Relaxed structures from a DFT study of Al(N(CH3)2)3Cl adsorbed on Al-terminated RuAl(100)

They can include metastable forms and reference structures, such as a clean host or a free molecule. Learned potentials proposed many of the starting structures, and made any amorphous part.

A slab (Al73C6ClH18N3Ru54), relaxed in rev-vdW-DF2 with the first 72 atoms held:
155
Lattice="12.6974 0 0 0 12.6974 0 0 0 27.5" pbc="T T F"
Al 0 0 6
Al 4.233 0 6
Al 8.465 0 6
Al 2.116 2.116 6
Al 6.349 2.116 6
Al 10.581 2.116 6
Al 0 4.233 6
Al 4.233 4.233 6
Al 8.465 4.233 6
Al 2.116 6.349 6
Al 6.349 6.349 6
Al 10.581 6.349 6
Al 0 8.465 6
Al 4.233 8.465 6
Al 8.465 8.465 6
Al 2.116 10.581 6
Al 6.349 10.581 6
Al 10.581 10.581 6
Ru 2.116 0 7.496
Ru 6.349 0 7.496
Ru 10.581 0 7.496
Ru 0 2.116 7.496
Ru 4.233 2.116 7.496
Ru 8.465 2.116 7.496
Ru 2.116 4.233 7.496
Ru 6.349 4.233 7.496
Ru 10.581 4.233 7.496
Ru 0 6.349 7.496
Ru 4.233 6.349 7.496
Ru 8.465 6.349 7.496
Ru 2.116 8.465 7.496
Ru 6.349 8.465 7.496
Ru 10.581 8.465 7.496
Ru 0 10.581 7.496
Ru 4.233 10.581 7.496
Ru 8.465 10.581 7.496
Al 0 0 8.993
Al 4.233 0 8.993
Al 8.465 0 8.993
Al 2.116 2.116 8.993
Al 6.349 2.116 8.993
Al 10.581 2.116 8.993
Al 0 4.233 8.993
Al 4.233 4.233 8.993
Al 8.465 4.233 8.993
Al 2.116 6.349 8.993
Al 6.349 6.349 8.993
Al 10.581 6.349 8.993
Al 0 8.465 8.993
Al 4.233 8.465 8.993
Al 8.465 8.465 8.993
Al 2.116 10.581 8.993
Al 6.349 10.581 8.993
Al 10.581 10.581 8.993
Ru 2.116 0 10.489
Ru 6.349 0 10.489
Ru 10.581 0 10.489
Ru 0 2.116 10.489
Ru 4.233 2.116 10.489
Ru 8.465 2.116 10.489
Ru 2.116 4.233 10.489
Ru 6.349 4.233 10.489
Ru 10.581 4.233 10.489
Ru 0 6.349 10.489
Ru 4.233 6.349 10.489
Ru 8.465 6.349 10.489
Ru 2.116 8.465 10.489
Ru 6.349 8.465 10.489
Ru 10.581 8.465 10.489
Ru 0 10.581 10.489
Ru 4.233 10.581 10.489
Ru 8.465 10.581 10.489
Al 2.12 2.109 11.944
Al 6.349 2.12 11.949
Al 10.577 2.109 11.944
Al 0 4.234 11.938
Al 4.237 4.232 11.947
Al 8.461 4.231 11.947
Al 6.349 6.349 11.947
Al 2.12 6.368 11.951
Al 10.578 6.368 11.951
Al 0 8.475 11.987
Al 4.22 8.476 11.963
Al 8.478 8.475 11.963
Al 2.1 10.574 11.987
Al 6.348 10.581 11.969
Al 10.597 10.574 11.987
Al 0 12.671 11.954
Al 4.237 12.689 11.952
Al 8.461 12.689 11.952
Ru 6.349 0.005 13.513
Ru 0 2.129 13.5
Ru 4.237 2.119 13.517
Ru 8.461 2.119 13.518
Ru 2.121 4.226 13.509
Ru 6.349 4.234 13.533
Ru 10.576 4.226 13.51
Ru 0 6.342 13.496
Ru 4.242 6.346 13.51
Ru 8.456 6.346 13.51
Ru 6.349 8.467 13.52
Ru 2.129 12.68 13.507
Ru 10.568 12.679 13.507
Ru 2.1 8.502 13.585
Ru 10.598 8.501 13.585
Ru 0 10.538 13.633
Ru 4.199 10.586 13.573
Ru 8.497 10.586 13.573
Al -0.001 0.013 14.684
Al 2.115 2.1 14.745
Al 10.582 2.1 14.746
Al 2.122 6.346 14.716
Al 10.575 6.346 14.717
Al 4.235 0.013 14.772
Al 8.462 0.012 14.772
Al 6.349 2.114 14.776
Al 0 4.243 14.756
Al 4.23 4.234 14.77
Al 8.468 4.234 14.77
Al 6.349 6.353 14.779
Al 4.228 8.456 14.766
Al 8.469 8.456 14.765
Al 6.349 10.587 14.764
Al 0.001 8.357 14.949
Al 2.069 10.629 15.018
Al 10.626 10.625 15.016
N 0.008 8.13 17.009
H 0.965 0.097 17.055
H 11.669 0.098 17.067
H 10.612 7.726 17.071
H 2.109 7.778 17.06
N 1.777 10.803 17.081
N 10.905 10.785 17.08
H 1.098 6.339 17.322
H 11.66 6.314 17.333
H 2.7 0.01 17.37
H 3.178 9.21 17.419
H 9.539 9.16 17.395
H 9.938 12.664 17.385
C 1.193 7.42 17.542
C 11.539 7.393 17.55
Al 12.694 10.003 17.452
C 1.736 12.207 17.573
C 10.915 12.185 17.583
H 3.806 10.838 17.703
H 8.873 10.77 17.691
C 9.774 10.145 17.813
C 2.918 10.193 17.826
H 1.28 7.541 18.637
H 11.453 7.517 18.643
H 1.537 12.235 18.659
H 11.113 12.21 18.668
H 9.997 10.041 18.888
H 2.692 10.096 18.901
Cl 12.692 10.035 19.648

A slab (Al73C6ClH18N3Ru54), relaxed in rev-vdW-DF2 with the first 72 atoms held:
155
Lattice="12.6974 0 0 0 12.6974 0 0 0 27.5" pbc="T T F"
Al 0 0 6
Al 4.233 0 6
Al 8.465 0 6
Al 2.116 2.116 6
Al 6.349 2.116 6
Al 10.581 2.116 6
Al 0 4.233 6
Al 4.233 4.233 6
Al 8.465 4.233 6
Al 2.116 6.349 6
Al 6.349 6.349 6
Al 10.581 6.349 6
Al 0 8.465 6
Al 4.233 8.465 6
Al 8.465 8.465 6
Al 2.116 10.581 6
Al 6.349 10.581 6
Al 10.581 10.581 6
Ru 2.116 0 7.496
Ru 6.349 0 7.496
Ru 10.581 0 7.496
Ru 0 2.116 7.496
Ru 4.233 2.116 7.496
Ru 8.465 2.116 7.496
Ru 2.116 4.233 7.496
Ru 6.349 4.233 7.496
Ru 10.581 4.233 7.496
Ru 0 6.349 7.496
Ru 4.233 6.349 7.496
Ru 8.465 6.349 7.496
Ru 2.116 8.465 7.496
Ru 6.349 8.465 7.496
Ru 10.581 8.465 7.496
Ru 0 10.581 7.496
Ru 4.233 10.581 7.496
Ru 8.465 10.581 7.496
Al 0 0 8.993
Al 4.233 0 8.993
Al 8.465 0 8.993
Al 2.116 2.116 8.993
Al 6.349 2.116 8.993
Al 10.581 2.116 8.993
Al 0 4.233 8.993
Al 4.233 4.233 8.993
Al 8.465 4.233 8.993
Al 2.116 6.349 8.993
Al 6.349 6.349 8.993
Al 10.581 6.349 8.993
Al 0 8.465 8.993
Al 4.233 8.465 8.993
Al 8.465 8.465 8.993
Al 2.116 10.581 8.993
Al 6.349 10.581 8.993
Al 10.581 10.581 8.993
Ru 2.116 0 10.489
Ru 6.349 0 10.489
Ru 10.581 0 10.489
Ru 0 2.116 10.489
Ru 4.233 2.116 10.489
Ru 8.465 2.116 10.489
Ru 2.116 4.233 10.489
Ru 6.349 4.233 10.489
Ru 10.581 4.233 10.489
Ru 0 6.349 10.489
Ru 4.233 6.349 10.489
Ru 8.465 6.349 10.489
Ru 2.116 8.465 10.489
Ru 6.349 8.465 10.489
Ru 10.581 8.465 10.489
Ru 0 10.581 10.489
Ru 4.233 10.581 10.489
Ru 8.465 10.581 10.489
Al 4.231 0.001 11.945
Al 6.349 2.122 11.949
Al 10.584 2.114 11.947
Al 0.003 4.233 11.948
Al 2.111 10.577 11.949
Al 0.001 0.003 11.951
Al 2.113 2.115 11.95
Al 4.233 4.242 11.954
Al 8.462 4.251 11.956
Al 6.353 6.35 11.981
Al 2.127 6.354 11.96
Al 10.566 6.358 11.963
Al 4.244 8.458 11.969
Al 8.462 8.458 11.98
Al 12.691 8.465 11.963
Al 6.353 10.564 11.956
Al 10.58 10.575 11.955
Al 8.465 12.688 11.951
Ru 2.114 0.001 13.526
Ru 6.346 0.004 13.517
Ru 10.584 0.003 13.517
Ru 0 2.117 13.533
Ru 4.227 2.108 13.515
Ru 8.468 2.111 13.517
Ru 2.112 4.232 13.519
Ru 6.346 4.245 13.526
Ru 10.59 4.227 13.506
Ru 0.002 6.349 13.524
Ru 0.004 10.585 13.518
Ru 4.223 10.58 13.498
Ru 8.466 10.559 13.531
Ru 4.256 6.364 13.561
Ru 8.438 6.384 13.598
Ru 6.372 8.428 13.574
Ru 2.129 8.469 13.55
Ru 10.55 8.469 13.561
Al 4.228 4.225 14.743
Al 8.476 4.234 14.724
Al 6.333 10.571 14.723
Al 2.118 2.119 14.774
Al 6.346 2.128 14.756
Al 10.578 2.117 14.773
Al 0 4.236 14.777
Al 2.129 6.347 14.768
Al 10.575 6.337 14.754
Al 4.268 8.49 14.828
Al 12.687 8.469 14.764
Al 2.123 10.586 14.775
Al 10.587 10.591 14.764
Al 4.234 12.682 14.767
Al 8.464 12.683 14.753
Al 12.696 12.696 14.776
Al 6.34 6.305 14.999
Al 8.432 8.49 15.024
H 7.029 4.096 17.128
N 6.332 6.11 17.085
N 8.359 8.592 17.118
H 8.319 5.326 17.245
H 7.515 10.562 17.239
H 4.778 4.659 17.277
H 4.213 6.356 17.262
H 10.479 8.461 17.306
H 9.29 10.511 17.312
H 9.64 6.897 17.408
Cl 4.962 9.056 17.455
C 7.292 5.081 17.558
C 5.008 5.69 17.617
C 8.368 9.991 17.632
C 9.576 7.958 17.695
Al 6.748 7.812 17.898
H 7.264 4.986 18.656
H 5.015 5.686 18.723
H 8.324 9.996 18.736
H 9.581 8.034 18.795
N 6.864 7.729 19.709
H 8.497 6.37 19.822
H 5.264 9.067 20.081
C 7.816 6.94 20.47
C 6.001 8.462 20.622
H 7.306 6.211 21.135
H 8.446 7.576 21.128
H 5.446 7.776 21.296
H 6.586 9.143 21.275
